Relaxed point defects in Hf4TaN4 (I4/m)

Each is one defect in a periodic cell, named by the atoms that it adds and removes. Nearby atoms may have rearranged, and its site needn't be the most stable one. Unless it was free, the lattice is the bulk crystal's, which may come from another functional.

Y in place of one Hf atom (Hf31N32Ta8Y), relaxed in r2SCAN:
72
Lattice="-7.0222 7.0222 0 7.0222 0 9.1239 14.0445 14.0445 18.2479" pbc="T T T"
N -1.395 4.198 2.282
Hf -4.92 7.716 2.286
Hf 1.412 2.819 4.585
N 0.688 4.912 4.572
N -2.108 6.336 4.559
Hf -2.816 8.437 4.567
N 4.197 1.399 6.845
Ta 3.516 3.508 6.843
Hf 0.691 4.928 6.847
N 2.823 5.62 6.845
Hf 2.102 7.716 6.838
Hf -0.693 9.116 6.838
N -1.395 11.22 6.842
N 6.288 2.093 9.124
Hf 5.618 4.202 9.124
Hf 2.83 5.572 9.124
N 4.913 6.32 9.124
N 2.14 7.635 9.124
Hf 4.224 8.401 9.124
Y 1.456 9.842 9.124
N 0.671 12.009 9.124
Hf 7.72 4.923 11.417
Hf 4.927 6.327 11.408
N 4.203 8.419 11.411
Hf 6.324 9.12 11.408
N 5.624 11.226 11.403
N 2.821 12.651 11.41
Hf 2.091 14.74 11.406
N 8.429 2.821 11.48
Ta 3.526 10.54 11.458
Hf 9.843 5.609 13.691
Ta 7.024 7.021 13.684
N 9.133 7.711 13.681
N 6.336 9.132 13.686
Hf 8.434 9.841 13.663
Hf 5.608 11.226 13.687
N 7.71 11.934 13.676
N 4.914 13.358 13.688
Ta 7.024 14.043 13.687
Hf 4.206 15.459 13.681
N 8.429 9.843 15.892
Ta 10.548 10.54 15.913
Hf 11.949 6.327 15.963
N 11.225 8.419 15.961
Hf 7.72 11.945 15.955
N 9.843 12.651 15.962
Hf 9.113 14.74 15.965
Hf 6.324 16.142 15.963
N 5.624 18.248 15.969
Ta 14.033 7.047 18.248
N 13.341 9.152 18.248
Hf 12.608 11.227 18.248
Hf 9.826 12.665 18.248
N 11.924 13.359 18.248
Ta 14.037 14.036 18.248
N 9.124 14.743 18.248
Hf 11.217 15.461 18.248
Hf 8.422 16.861 18.248
N 7.705 18.953 18.248
N 15.443 9.848 20.519
Hf 14.736 11.95 20.525
Hf 11.943 13.353 20.531
N 11.219 15.443 20.527
Hf 13.352 16.139 20.534
Ta 10.538 17.553 20.529
N 9.845 19.664 20.527
Hf 16.865 12.632 22.804
N 16.155 14.733 22.815
N 13.358 16.155 22.81
Hf 12.63 18.248 22.809
Hf 18.966 13.353 25.088
N 15.443 16.87 25.101

Y in place of one Ta atom (Hf32N32Ta7Y), relaxed in r2SCAN:
72
Lattice="-7.0222 7.0222 0 7.0222 0 9.1239 14.0445 14.0445 18.2479" pbc="T T T"
Y 0 0 0
N -1.397 4.222 2.292
Hf -4.869 7.748 2.293
Hf 1.417 2.814 4.555
N 0.687 4.911 4.567
N -2.111 6.335 4.567
Ta 0 7.022 4.595
Hf -2.814 8.439 4.569
N 4.196 1.391 6.837
Ta 3.511 3.511 6.85
Hf 0.726 4.869 6.831
N 2.826 5.631 6.837
Hf 2.153 7.748 6.831
Hf -0.726 9.175 6.831
N -1.397 11.244 6.832
N 6.3 2.192 9.124
Hf 5.589 4.242 9.124
Hf 2.831 5.601 9.124
N 4.915 6.367 9.124
Ta 7.022 7.022 9.124
N 2.192 7.744 9.124
Hf 4.242 8.456 9.124
Hf 1.421 9.853 9.124
N 0.655 11.937 9.124
N 8.413 2.826 11.41
Hf 7.72 4.925 11.41
Hf 4.925 6.325 11.41
N 4.222 8.419 11.416
Hf 6.325 9.12 11.41
Ta 3.511 10.533 11.398
N 5.631 11.218 11.41
N 2.8 12.648 11.416
Hf 2.097 14.742 11.41
Hf 9.837 5.605 13.693
N 9.133 7.709 13.691
N 6.335 9.133 13.691
Hf 8.439 9.837 13.693
Hf 5.605 11.23 13.679
N 7.709 11.934 13.681
N 4.911 13.358 13.681
Hf 4.208 15.461 13.679
Hf 11.947 6.325 15.962
N 11.244 8.419 15.956
N 8.413 9.848 15.961
Ta 10.533 10.533 15.973
Hf 7.72 11.947 15.962
N 9.822 12.648 15.956
Hf 9.12 14.742 15.962
Hf 6.325 16.142 15.962
N 5.631 18.24 15.961
N 13.39 9.13 18.248
Hf 12.623 11.213 18.248
Hf 9.802 12.611 18.248
N 11.852 13.323 18.248
N 9.13 14.699 18.248
Hf 11.213 15.466 18.248
Hf 8.456 16.825 18.248
N 7.744 18.875 18.248
N 15.441 9.822 20.54
Hf 14.77 11.892 20.54
Hf 11.891 13.319 20.54
N 11.218 15.436 20.534
Hf 13.319 16.197 20.54
Ta 10.533 17.556 20.522
N 9.848 19.676 20.534
Hf 16.859 12.628 22.803
Ta 14.044 14.044 22.777
N 16.155 14.731 22.805
N 13.358 16.155 22.805
Hf 12.628 18.252 22.817
Hf 18.914 13.319 25.079
N 15.441 16.844 25.08

Y in place of one N atom (Hf32N31Ta8Y), relaxed in r2SCAN:
72
Lattice="-7.0222 7.0222 0 7.0222 0 9.1239 14.0445 14.0445 18.2479" pbc="T T T"
N -1.331 4.225 2.221
Hf -4.903 7.741 2.297
N -2.067 6.347 4.548
Hf 1.443 2.805 4.586
N 0.734 4.919 4.626
Hf -2.772 8.432 4.559
N 4.201 1.363 6.807
Ta 3.466 3.488 6.767
Hf 0.703 4.955 6.839
N 2.839 5.654 6.823
Hf 2.119 7.741 6.83
Hf -0.671 9.172 6.883
N -1.331 11.247 6.905
N 6.307 2.196 9.125
Hf 4.625 3.868 9.125
Y 6.753 4.681 9.125
Hf 2.674 5.727 9.125
N 4.938 6.261 9.125
Ta 0.026 7.043 9.125
N 2.149 7.756 9.125
Hf 4.263 8.437 9.125
Hf 1.623 9.795 9.125
Hf 5.01 6.324 11.368
N 4.231 8.42 11.418
Hf 6.346 9.149 11.428
Ta 3.551 10.534 11.448
N 5.646 11.239 11.404
N 2.887 12.665 11.448
Hf 2.089 14.725 11.418
N 8.477 2.791 11.453
Hf 7.878 4.893 11.599
N 7.756 11.941 13.625
Hf 9.901 5.623 13.724
Ta 7.049 7.031 13.695
N 9.175 7.711 13.688
N 6.365 9.132 13.703
Hf 8.465 9.827 13.664
Hf 5.644 11.23 13.693
N 4.955 13.369 13.703
Hf 4.25 15.454 13.691
Hf 7.878 11.915 15.775
N 8.477 9.813 15.921
Ta 10.574 10.534 15.926
N 9.909 12.665 15.927
Hf 6.346 16.171 15.946
Hf 12.032 6.324 16.006
N 11.253 8.42 15.956
Hf 9.111 14.725 15.957
N 5.646 18.261 15.97
N 13.357 9.245 18.249
Hf 12.628 11.246 18.249
Hf 9.794 12.603 18.249
N 11.966 13.317 18.249
Ta 7.086 14.34 18.249
N 9.155 14.761 18.249
Hf 11.206 15.288 18.249
Hf 8.5 16.914 18.249
N 7.691 18.97 18.249
N 15.453 9.863 20.527
Hf 14.748 11.978 20.535
Hf 11.969 13.348 20.549
Hf 13.373 16.195 20.492
N 11.223 15.407 20.568
Ta 10.488 17.533 20.608
N 9.862 19.698 20.552
Hf 16.923 12.645 22.775
Ta 14.071 14.053 22.803
N 16.197 14.733 22.81
N 13.387 16.154 22.795
Hf 12.666 18.252 22.805
Hf 18.991 13.348 25.073
N 15.453 16.885 25.095
